Relaxed structures from a DFT study of these cases:
- an O vacancy near the interface of amorphous Al2O3 on amorphous InGa3Zn2O8
- an O vacancy with added 2 H near the interface of amorphous Al2O3 on amorphous InGa3Zn2O8

They can include metastable forms and reference structures, such as a clean host or a free molecule. Learned potentials proposed many of the starting structures, and made any amorphous part.

A periodic cell (Al52Ga30H2In10O157Zn20, charge +4), relaxed in HSE06:
271
Lattice="11 0 0 0 11 0 0 0 25.3497" pbc="T T T"
O 7.88 9.418 0.202
Ga 8.291 4.016 0.312
O 5.457 7.126 0.297
O 0.284 9.939 0.286
In 2.486 3.886 0.479
Zn 7.601 0.362 0.664
Zn 3.659 0.685 0.72
Ga 5.492 5.226 0.909
Ga 3.415 7.317 0.943
Ga 9.584 9.112 0.954
O 3.651 5.455 1.141
O 8.942 5.557 1.128
O 5.917 3.241 1.189
O 1.519 7.747 1.182
In 10.996 6.221 1.315
O 3.052 2.307 1.686
O 8.937 2.931 1.66
Zn 10.865 2.892 1.75
O 3.286 10.11 1.718
O 0.369 1.032 1.785
Zn 1.444 9.701 1.909
O 6.276 0.387 2.11
O 8.999 10.591 2.103
O 0.786 4.466 2.325
O 9.854 7.823 2.357
Ga 6.051 2.109 2.604
O 6.001 5.568 2.695
O 3.984 7.81 2.661
Zn 8.29 6.448 2.793
O 7.184 8.059 2.807
Ga 10.298 0.372 3.159
Ga 5.632 7.316 3.312
Zn 8.591 3.737 3.356
Ga 3.866 9.904 3.417
In 7.274 10.029 3.364
Ga 2.846 2.025 3.459
O 0.366 9.827 3.598
O 4.666 2.561 3.839
Zn 4.806 4.597 3.845
O 0.936 6.722 3.787
O 7.263 2.422 3.953
Ga 10.71 8.069 3.988
O 2.882 0.362 4.125
Ga 1.278 4.837 4.07
Zn 2.796 7.14 4.141
O 10.008 1.822 4.288
O 5.442 9.764 4.327
O 8.612 5.306 4.375
O 1.77 2.97 4.562
O 3.126 5.247 4.611
O 2.975 8.891 4.907
O 8.587 10.657 4.869
O 5.233 7.227 5.102
Zn 1.634 10.315 5.093
Ga 8.313 1.502 5.2
Ga 5.487 2.482 5.549
O 5.893 4.282 5.572
O 10.018 7.947 5.655
Zn 10.668 2.935 5.822
O 0.502 4.711 5.791
Ga 4.624 8.837 5.878
O 6.665 1.217 6.18
In 7.759 4.987 6.336
Zn 4.736 5.851 6.297
O 8.753 2.875 6.465
In 2.418 3.793 6.471
In 9.007 9.505 6.587
O 0.58 10.245 6.649
O 4.05 2.409 6.722
Zn 10.637 6.222 6.694
O 4.495 10.428 6.903
O 6.987 9.13 7.111
Ga 6.258 10.794 7.308
O 0.902 2.484 7.42
O 3.584 5.035 7.645
O 6.219 6.009 7.602
O 1.183 6.991 7.594
O 4.133 8.008 7.598
Zn 1.429 0.607 7.672
O 9.105 5.689 7.709
Ga 0.783 8.723 7.736
O 8.755 0.2 7.917
In 7.911 2.114 8.334
Ga 4.386 1.83 8.43
O 9.999 8.871 8.42
Ga 3.77 9.729 8.532
Zn 2.855 6.693 8.571
In 6.069 7.803 8.622
O 6.04 1.036 8.731
O 3.052 0.654 8.799
O 6.935 3.883 8.814
Ga 5.271 4.779 8.803
O 2.003 9.358 8.907
Ga 0.187 2.627 9.138
O 0.166 0.744 9.519
Zn 8.609 4.879 9.488
O 9.467 2.988 9.564
O 4.318 3.247 9.61
O 5.302 9.541 9.588
Ga 9.564 10.695 9.562
O 4.613 6.264 9.798
Ga 9.445 7.734 9.777
O 1.281 3.797 10.036
O 7.632 7.547 9.973
Zn 1.796 10.946 10.251
O 8.198 0.598 10.516
O 9.942 6.136 10.456
Zn 6.287 10.97 10.508
Ga 2.898 3.219 10.746
O 2.103 6.777 10.784
O 9.91 9.268 10.861
In 0.643 5.401 11.325
O 2.702 9.766 11.382
O 2.469 1.586 11.48
In 8.953 2.216 11.61
Ga 4.029 6.148 11.559
O 8.003 4.119 11.696
Zn 7.162 7.065 11.732
O 3.123 4.549 12.027
Ga 2.092 8.218 11.953
O 5.486 0.408 12.214
O 5.79 5.854 12.195
O 10.45 3.756 12.335
H 9.602 4.28 12.296
Zn 3.731 10.896 12.479
Ga 9.867 8.993 12.649
O 10.521 1.074 12.696
Al 6.648 4.414 12.716
O 3.6 7.506 12.847
Ga 1.296 1.341 12.884
O 8.197 8.1 12.976
O 0.55 8.19 13.054
O 5.551 3.134 13.175
O 8.045 1.775 13.496
O 0.422 5.607 13.541
Ga 6.248 1.362 13.578
Zn 3.757 3.636 13.622
O 2.177 10.992 13.705
O 1.756 2.851 13.914
Al 0.304 3.911 13.987
O 9.639 9.998 14.124
Ga 9.485 0.965 14.334
O 7.199 5.238 14.276
Ga 7.344 8.867 14.399
Al 0.595 7.08 14.48
Al 3.814 7.522 14.605
O 6.826 10.584 14.577
H 8.069 5.044 14.651
O 10.401 2.678 14.985
O 4.295 5.799 15.005
O 5.907 7.716 15.063
O 2.159 6.863 15.225
O 3.442 9.193 15.234
O 5.402 1.518 15.311
Al 2.179 10.498 15.361
Al 5.978 5.841 15.493
O 10.369 7.625 15.636
O 3.433 3.579 15.675
Al 9.969 9.531 15.828
Al 1.872 2.703 15.85
O 0.963 4.323 15.866
Al 2.742 5.312 15.901
Al 6.243 0.194 16.123
O 9.347 0.281 16.124
O 2.356 1.077 16.144
O 8.194 8.579 16.14
O 0.725 9.848 16.14
O 9.116 5.178 16.238
Al 4.903 2.83 16.368
Al 10.101 3.698 16.404
O 6 4.203 16.466
Al 9.013 6.95 16.583
O 8.501 2.875 16.771
O 7.069 6.411 16.936
Al 6.413 8.181 16.917
Al 4.028 9.195 16.905
O 5.626 9.769 16.85
Al 7.622 4.348 17.12
O 4.424 7.555 17.299
Al 8.534 1.245 17.359
O 6.903 0.849 17.577
O 2.915 10.242 17.609
O 2.792 5.364 17.67
O 4.397 2.015 17.835
O 1.709 2.681 17.858
Al 1.201 9.677 17.9
Al 2.778 1.045 18.035
O 10.488 3.537 18.182
O 1.672 7.964 18.239
O 9.23 6.853 18.43
Al 3.142 6.97 18.355
O 10.484 9.197 18.419
Al 1.509 4.407 18.48
O 6.935 8.307 18.602
O 1.071 0.35 18.666
O 9.583 0.986 18.724
Al 0.127 1.922 18.726
O 0.349 5.731 18.666
O 7.915 4.796 18.797
Al 7.384 6.606 18.874
Al 9.721 5.016 19.011
Al 0.03 7.484 18.951
Al 5.132 1.589 19.39
Al 9.641 10.358 19.482
O 4.731 9.17 19.733
O 3.502 0.807 19.794
Al 6.455 9.644 19.759
O 3.629 6.719 20.004
O 6.13 6.239 20.071
O 6.056 2.921 20.223
O 2.051 4.28 20.211
O 8.157 9.975 20.206
O 6.123 0.448 20.282
O 0.629 1.994 20.396
O 1.997 9.669 20.503
Al 1.095 0.221 20.577
O 9.85 4.852 20.73
O 0.197 7.471 20.712
Al 6.059 4.616 20.785
Al 3.704 10.17 20.773
Al 5.052 7.636 20.898
O 10.503 10.536 20.952
Al 3.018 5.509 21.065
Al 1.447 3.09 21.403
O 6.465 8.696 21.4
Al 6.816 1.691 21.514
O 4.41 4.546 21.573
Al 1.711 8.203 21.611
Al 0.115 5.879 21.662
O 3.594 8.491 21.914
Al 7.818 9.662 21.931
O 8.424 2.459 21.974
O 7.247 4.914 22.104
O 1.859 6.358 22.053
Al 8.933 4.316 22.189
O 1.218 0.379 22.342
O 4.077 0.008 22.417
O 2.768 2.468 22.393
O 0.498 4.089 22.452
O 7.139 0.165 22.679
O 5.172 6.733 22.747
Al 10.735 10.292 22.721
O 5.753 2.389 22.834
Al 4.255 3.287 22.776
O 9.226 9.132 22.823
O 9.807 6.03 22.871
Al 2.657 0.819 23.119
O 0.855 8.866 23.083
Al 6.586 5.92 23.419
Al 4.272 8.075 23.493
Al 5.517 10.93 23.48
Al 8.843 1.842 23.6
Al 9.319 7.53 23.622
O 10.125 0.647 23.932
O 9.346 3.672 23.982
O 7.615 7.226 23.988
Al 0.112 4.039 24.147
O 5.504 9.25 24.064
O 4.182 3.531 24.492
O 2.937 8.019 24.602
O 2.209 0.579 24.755
Al 5.82 2.602 24.789
O 6.664 4.699 24.767
Al 1.108 8.417 24.817
O 5.192 0.905 24.897
O 7.613 1.975 24.862
O 0.977 5.237 25.043
O 10.336 7.735 25.04
Al 6.647 8.296 25.049
O 0.627 2.664 25.126
Al 0.517 0.804 25.302

A periodic cell (Al52Ga30H2In10O157Zn20, charge +4), relaxed in HSE06:
271
Lattice="11 0 0 0 11 0 0 0 25.3497" pbc="T T T"
O 7.878 9.419 0.203
Ga 8.28 4.016 0.323
O 5.452 7.134 0.298
O 0.276 9.94 0.285
In 2.478 3.895 0.485
Zn 7.603 0.362 0.664
Zn 3.653 0.688 0.716
Ga 5.491 5.236 0.909
Ga 3.405 7.323 0.948
Ga 9.579 9.105 0.961
O 3.649 5.462 1.146
O 8.931 5.555 1.141
O 5.924 3.247 1.191
O 1.511 7.749 1.184
In 10.986 6.219 1.312
O 3.051 2.309 1.677
O 8.933 2.925 1.662
O 3.285 10.111 1.713
O 0.369 1.031 1.786
Zn 10.862 2.892 1.755
Zn 1.443 9.706 1.904
O 6.286 0.381 2.114
O 8.999 10.585 2.106
O 0.785 4.47 2.32
O 9.857 7.813 2.36
Ga 6.066 2.105 2.6
O 6.007 5.574 2.693
O 3.989 7.819 2.661
Zn 8.293 6.428 2.828
O 7.202 8.056 2.827
Ga 10.296 0.369 3.157
Ga 5.639 7.323 3.309
Ga 2.855 2.019 3.449
Zn 8.608 3.715 3.374
Ga 3.871 9.899 3.41
In 7.288 10.03 3.382
O 0.366 9.823 3.591
O 4.674 2.557 3.826
Zn 4.82 4.587 3.835
O 0.955 6.721 3.793
O 7.265 2.409 3.963
Ga 10.72 8.06 3.985
O 2.885 0.358 4.12
Ga 1.29 4.838 4.066
Zn 2.817 7.136 4.152
O 9.995 1.833 4.262
O 5.447 9.764 4.323
O 8.626 5.278 4.404
O 1.774 2.971 4.537
O 3.141 5.238 4.603
O 2.984 8.892 4.912
O 8.62 10.649 4.883
O 5.226 7.231 5.096
Zn 1.633 10.303 5.077
Ga 8.322 1.493 5.22
Ga 5.511 2.467 5.531
O 5.917 4.267 5.567
O 10.031 7.926 5.649
Zn 10.681 2.919 5.784
O 0.517 4.7 5.795
Ga 4.635 8.845 5.875
O 6.67 1.186 6.153
Zn 4.772 5.826 6.267
In 7.778 4.939 6.39
O 8.781 2.834 6.503
In 2.429 3.763 6.456
In 9.049 9.494 6.604
O 0.587 10.196 6.638
O 4.063 2.385 6.697
Zn 10.639 6.212 6.684
O 4.529 10.428 6.914
O 7.017 9.117 7.11
O 0.918 2.383 7.309
Ga 6.304 10.788 7.307
Zn 1.494 0.537 7.639
O 3.621 5.002 7.612
O 6.223 6.02 7.599
O 1.205 6.949 7.614
O 4.151 8.016 7.601
O 9.118 5.713 7.737
Ga 0.807 8.685 7.742
O 8.746 0.166 7.968
Ga 4.418 1.818 8.399
In 7.965 2.105 8.438
O 10.037 8.824 8.405
Zn 2.908 6.665 8.512
Ga 3.808 9.733 8.538
In 6.081 7.815 8.613
O 6.066 1.03 8.721
O 6.969 3.893 8.721
O 3.079 0.657 8.811
Ga 5.287 4.768 8.776
O 2.032 9.371 8.884
Ga 0.229 2.569 9.023
O 0.178 0.734 9.504
Zn 8.561 4.924 9.524
O 9.58 3.091 9.552
O 4.407 3.217 9.606
O 5.326 9.553 9.614
Ga 9.539 10.78 9.642
O 1.465 3.737 9.723
Ga 9.421 7.752 9.748
O 4.597 6.237 9.787
O 7.619 7.52 9.976
Zn 1.794 10.923 10.24
Zn 6.308 0.049 10.509
O 8.223 0.831 10.506
O 9.917 6.187 10.497
Ga 2.953 3.169 10.697
O 2.056 6.705 10.768
In 0.637 5.221 10.936
O 9.821 9.312 10.86
O 2.566 9.714 11.437
O 2.477 1.569 11.462
Ga 4.002 6.105 11.539
O 7.942 4.208 11.596
In 9.123 2.489 11.665
Zn 7.142 7.042 11.73
Ga 2.003 8.125 11.95
O 3.117 4.494 11.994
O 5.455 0.385 12.211
O 10.927 3.745 12.217
O 5.748 5.867 12.222
Zn 3.696 10.843 12.449
Ga 9.815 8.985 12.643
O 10.508 1.11 12.687
Al 6.626 4.418 12.686
O 3.546 7.468 12.814
Ga 1.286 1.381 12.856
O 0.435 8.03 13.044
O 8.178 8.072 12.995
O 5.538 3.128 13.136
H 10.073 5.699 13.245
Ga 6.26 1.371 13.536
O 8.045 1.835 13.454
Zn 3.733 3.55 13.596
O 2.151 0.015 13.693
Al 0.302 3.834 13.942
O 1.8 2.813 13.977
O 10.706 5.58 13.964
O 9.669 10.001 14.119
Ga 9.449 0.972 14.298
O 7.183 5.224 14.268
Ga 7.295 8.852 14.401
O 6.853 10.597 14.539
Al 0.447 7.109 14.586
Al 3.745 7.486 14.564
H 8.036 4.982 14.651
O 10.336 2.7 14.944
O 4.267 5.82 15.049
O 5.878 7.709 15.044
O 2.059 6.728 15.075
O 3.334 9.128 15.228
O 5.429 1.534 15.291
Al 2.139 10.509 15.336
Al 5.964 5.844 15.493
O 3.459 3.574 15.693
O 0.974 4.293 15.843
O 10.336 7.707 15.782
Al 1.91 2.689 15.88
Al 2.725 5.274 15.898
Al 9.936 9.577 15.853
Al 6.252 0.193 16.09
O 9.327 0.31 16.102
O 8.135 8.605 16.143
O 0.701 9.886 16.148
O 2.385 1.057 16.157
O 9.093 5.212 16.326
Al 4.925 2.822 16.374
Al 10.089 3.727 16.379
O 6.001 4.212 16.474
Al 8.947 6.989 16.645
O 8.494 2.895 16.789
O 5.57 9.775 16.77
Al 6.356 8.193 16.919
Al 3.981 9.191 16.876
O 7.033 6.437 16.952
Al 7.611 4.361 17.153
O 4.402 7.569 17.312
Al 8.525 1.259 17.352
O 6.911 0.808 17.559
O 2.908 10.232 17.64
O 2.747 5.384 17.662
O 4.408 2.005 17.839
O 1.715 2.683 17.854
Al 1.185 9.692 17.904
Al 2.782 1.035 18.043
O 10.503 3.557 18.17
O 1.645 7.972 18.222
Al 3.114 6.981 18.359
O 10.465 9.221 18.426
Al 1.458 4.419 18.47
O 9.179 6.891 18.483
O 0.307 5.759 18.639
O 6.893 8.338 18.599
O 1.064 0.362 18.668
O 9.577 1.001 18.715
Al 0.124 1.933 18.719
O 7.88 4.815 18.83
Al 7.348 6.639 18.898
Al 9.691 5.037 19.008
Al 0.002 7.506 18.953
Al 5.104 1.608 19.416
Al 9.623 10.381 19.489
O 3.481 0.823 19.81
O 4.716 9.19 19.752
Al 6.437 9.666 19.77
O 3.599 6.74 20.008
O 6.096 6.263 20.084
O 6.039 2.938 20.229
O 2.014 4.303 20.203
O 8.142 9.989 20.211
O 6.113 0.469 20.285
O 0.617 2.006 20.392
O 1.98 9.676 20.506
Al 1.084 0.233 20.578
O 9.846 4.854 20.724
O 0.192 7.477 20.71
Al 6.045 4.632 20.786
Al 3.683 10.179 20.786
Al 5.031 7.655 20.907
O 10.489 10.554 20.956
Al 2.997 5.519 21.062
Al 1.431 3.103 21.4
O 6.454 8.707 21.406
Al 6.806 1.705 21.522
O 4.39 4.558 21.569
Al 1.699 8.209 21.616
Al 0.105 5.884 21.66
O 3.579 8.502 21.926
Al 7.808 9.672 21.937
O 8.415 2.469 21.977
O 7.237 4.927 22.101
O 1.845 6.364 22.062
Al 8.925 4.328 22.188
O 1.21 0.391 22.342
O 4.066 0.021 22.422
O 2.756 2.484 22.39
O 0.483 4.095 22.454
O 7.127 0.176 22.681
Al 10.726 10.302 22.724
O 5.742 2.405 22.836
Al 4.242 3.304 22.779
O 5.16 6.741 22.753
O 9.218 9.141 22.824
O 9.791 6.04 22.862
Al 2.646 0.835 23.12
O 0.844 8.874 23.085
Al 6.577 5.928 23.42
Al 4.263 8.082 23.502
Al 5.507 10.936 23.484
Al 8.838 1.855 23.603
Al 9.309 7.538 23.621
O 10.117 0.655 23.934
O 9.336 3.681 23.985
O 7.607 7.234 23.987
O 5.495 9.258 24.069
Al 0.104 4.04 24.151
O 4.173 3.54 24.496
O 2.927 8.024 24.607
O 2.2 0.583 24.754
Al 5.813 2.612 24.789
O 6.656 4.705 24.766
Al 1.099 8.419 24.819
O 5.185 0.915 24.898
O 7.607 1.979 24.863
O 0.97 5.241 25.04
O 10.328 7.735 25.039
O 0.619 2.667 25.129
Al 6.641 8.303 25.05
Al 0.51 0.807 25.304

A periodic cell (Al52Ga30H2In10O157Zn20, charge +2), relaxed in HSE06:
271
Lattice="11 0 0 0 11 0 0 0 25.3497" pbc="T T T"
Ga 8.36 3.94 0.23
O 7.86 9.368 0.222
O 0.27 9.904 0.281
In 2.533 3.903 0.398
Zn 7.505 0.301 0.711
Zn 3.58 0.696 0.684
O 5.596 7.188 0.664
Ga 5.54 5.239 0.949
Ga 9.577 9.094 0.926
Ga 3.447 7.336 0.976
O 3.685 5.466 1.123
O 8.935 5.499 1.142
O 5.798 3.195 1.205
In 10.97 6.199 1.237
O 1.518 7.718 1.174
O 8.979 2.868 1.606
O 0.339 1.01 1.731
O 2.969 2.323 1.679
Zn 10.93 2.897 1.655
O 3.28 10.134 1.752
Zn 1.442 9.686 1.88
O 6.27 0.373 2.22
O 8.965 10.546 2.155
O 9.867 7.807 2.325
O 0.719 4.501 2.36
Ga 6.039 2.119 2.633
O 3.936 7.827 2.746
O 5.986 5.532 2.783
Zn 8.295 6.438 2.756
Ga 10.281 0.408 3.112
O 7.236 8.023 3.095
Zn 8.671 3.708 3.267
Ga 5.609 7.304 3.326
Ga 2.818 2.054 3.462
Ga 3.861 9.917 3.455
In 7.282 10.023 3.484
O 0.361 9.86 3.573
O 4.643 2.582 3.873
Zn 4.758 4.613 3.904
O 0.936 6.758 3.911
O 7.267 2.487 3.961
Ga 10.696 8.108 3.955
O 2.888 0.397 4.146
Ga 1.244 4.853 4.085
O 9.995 1.837 4.287
O 8.691 5.27 4.306
Zn 2.794 7.164 4.274
O 5.416 9.792 4.413
O 1.746 2.981 4.593
O 3.091 5.237 4.69
O 2.948 8.941 5.003
O 8.572 10.707 4.997
Zn 1.589 10.361 5.06
Ga 8.297 1.557 5.214
O 5.135 7.243 5.151
Ga 5.456 2.502 5.578
O 5.886 4.303 5.64
O 10.04 8.082 5.641
Zn 10.716 2.918 5.832
O 0.51 4.725 5.834
Ga 4.593 8.871 5.954
O 6.639 1.241 6.18
In 7.801 5.007 6.19
Zn 4.8 5.898 6.425
O 8.765 2.887 6.512
In 2.431 3.916 6.519
Zn 10.736 6.379 6.557
In 9.082 9.608 6.719
O 0.642 10.372 6.689
O 4.021 2.47 6.766
O 4.505 10.456 7
O 7.066 9.216 7.24
Ga 6.271 10.852 7.362
O 0.941 2.5 7.46
O 9.161 5.8 7.467
O 1.318 7.092 7.463
Zn 1.639 0.689 7.627
O 6.302 6.043 7.68
Ga 0.891 8.808 7.713
O 3.631 5.113 7.77
O 4.211 8.051 7.769
O 8.824 0.272 8.186
O 10.155 8.872 8.408
Ga 4.43 1.941 8.474
In 7.991 2.22 8.458
O 6.091 1.154 8.738
Zn 2.842 6.74 8.677
Ga 3.854 9.777 8.671
In 6.163 7.859 8.754
O 3.121 0.755 8.892
Ga 5.403 4.856 8.934
O 2.049 9.481 8.928
O 7.073 3.987 9.035
Ga 0.303 2.713 9.21
Zn 8.777 5.062 9.155
O 9.593 3.234 9.571
O 4.446 3.314 9.69
O 5.428 9.682 9.678
O 0.185 0.923 9.834
Ga 9.529 7.976 9.824
Ga 9.535 0.026 9.903
O 1.502 3.941 9.88
O 4.878 6.311 10.01
O 7.777 7.522 9.984
Zn 1.847 0.007 10.302
O 9.989 6.281 10.439
Zn 6.264 0.223 10.58
O 8.161 1.062 10.7
O 2.106 6.88 10.672
Ga 2.994 3.311 10.802
O 9.8 9.489 11.002
In 0.701 5.392 11.233
O 2.899 9.804 11.351
O 2.397 1.72 11.529
Zn 8.187 6.422 11.548
In 9.072 2.688 11.746
Ga 4.303 6.29 11.738
Ga 2.173 8.273 11.909
O 3.342 4.662 12.036
O 5.273 0.974 12.09
O 8.014 4.532 12.056
O 10.878 3.584 12.16
Zn 3.605 0.14 12.515
O 6.064 6.498 12.578
Ga 1.046 1.502 12.817
Ga 9.847 9.059 12.834
O 10.246 1.114 12.928
O 3.535 7.48 12.966
O 8.466 7.791 12.967
O 0.603 8.284 12.999
Al 6.802 4.979 13.199
O 0.621 5.64 13.341
Ga 6.04 1.915 13.397
O 5.637 3.697 13.466
O 1.924 0.033 13.56
Ga 6.741 8.14 13.611
O 7.921 2.046 13.653
Zn 3.714 4.035 13.787
O 6.56 9.937 13.781
Al 0.208 4.04 13.908
O 1.49 2.806 14.01
H 8 2.74 14.325
Al 0.676 7.061 14.314
O 9.74 9.919 14.454
H 9.667 3.901 14.589
Ga 9.572 0.778 14.67
O 7.383 5.605 14.753
Al 3.734 7.485 14.81
O 4.154 5.669 15.034
O 5.537 1.383 15.124
O 5.725 7.583 15.117
O 3.396 9.268 15.121
Al 2.044 10.446 15.192
O 2.08 6.823 15.291
Al 6.49 10.812 15.286
O 10.293 7.235 15.351
O 3.275 3.426 15.623
Al 8.686 6.489 15.718
O 10.614 1.911 15.832
Al 1.553 2.5 15.834
O 0.801 4.277 15.826
Al 5.786 5.789 15.755
O 8.1 0.335 15.886
Al 2.511 5.164 15.915
Al 9.978 8.934 16.005
O 2.345 0.941 16.07
O 8.251 8.219 16.062
O 0.698 9.632 16.058
Al 4.8 2.678 16.224
Al 9.923 3.526 16.439
O 5.853 4.097 16.494
O 5.769 9.793 16.511
O 9.036 5.102 16.762
Al 6.617 8.223 16.779
Al 4.114 9.317 16.769
O 8.195 2.801 16.883
O 4.13 7.598 17.057
O 6.788 6.361 17.162
Al 7.424 4.345 17.317
Al 8.04 1.156 17.481
O 2.628 5.295 17.644
O 2.935 10.163 17.633
O 4.388 1.908 17.701
O 1.618 2.575 17.782
Al 1.199 9.595 17.793
Al 2.764 0.99 17.948
O 10.263 9.085 18.091
O 10.381 3.441 18.223
Al 2.943 6.963 18.197
O 1.473 7.924 18.244
O 6.629 0.575 18.345
O 9.478 0.793 18.441
Al 1.31 4.314 18.436
O 6.94 8.498 18.494
O 0.993 0.205 18.583
Al 0.02 1.788 18.569
O 0.198 5.676 18.597
Al 7.348 6.788 18.939
O 7.645 4.726 19.032
Al 9.555 5.012 19.027
O 9.093 6.813 19.048
Al 10.844 7.387 18.971
Al 5.234 1.497 19.24
Al 9.572 10.243 19.338
Al 6.466 9.992 19.479
O 4.773 9.32 19.595
O 3.476 0.886 19.688
O 3.561 6.759 19.806
O 6.069 2.864 20.145
O 1.989 4.235 20.123
O 6.055 6.378 20.074
O 8.092 10.116 20.22
O 0.583 1.896 20.26
Al 1.101 0.141 20.484
O 5.802 0.414 20.637
Al 6.214 4.647 20.553
Al 5.001 7.803 20.605
O 2.172 9.706 20.576
O 9.882 4.673 20.726
O 0.279 7.447 20.684
Al 3.856 10.402 20.692
O 10.555 10.315 20.762
Al 3.048 5.481 20.883
Al 1.406 3.008 21.291
O 4.467 4.554 21.403
O 6.383 8.641 21.434
Al 6.679 1.761 21.502
Al 1.811 8.139 21.544
Al 0.152 5.801 21.592
O 3.701 8.237 21.857
Al 7.729 9.59 21.88
O 8.346 2.339 21.98
O 7.269 4.862 22.033
O 1.911 6.261 21.966
Al 8.938 4.184 22.17
O 1.109 0.396 22.269
O 2.782 2.423 22.274
O 0.539 3.997 22.421
O 4 10.914 22.486
Al 10.722 10.179 22.591
Al 4.234 3.344 22.674
O 9.197 9.056 22.712
O 7.204 0.113 22.828
O 9.879 6.021 22.804
O 5.713 2.403 22.854
O 0.904 8.826 23.035
Al 2.574 0.799 23.055
O 5.09 6.42 23.338
Al 6.649 5.773 23.435
Al 8.545 1.376 23.481
Al 4.29 7.929 23.467
Al 5.468 10.83 23.515
Al 9.334 7.476 23.552
O 10.041 0.48 23.865
O 9.322 3.743 23.948
O 7.653 7.125 24.005
Al 0.085 3.977 24.084
O 5.498 9.147 24.074
O 4.125 3.475 24.425
O 2.97 8.039 24.628
O 2.151 0.545 24.703
Al 5.773 2.579 24.784
O 6.694 4.597 24.823
Al 1.13 8.398 24.782
O 5.178 0.849 24.921
O 7.581 1.901 24.876
O 0.967 5.158 25.025
O 10.341 7.715 24.992
Al 6.657 8.2 25.039
O 0.573 2.601 25.07
Al 0.443 0.759 25.224
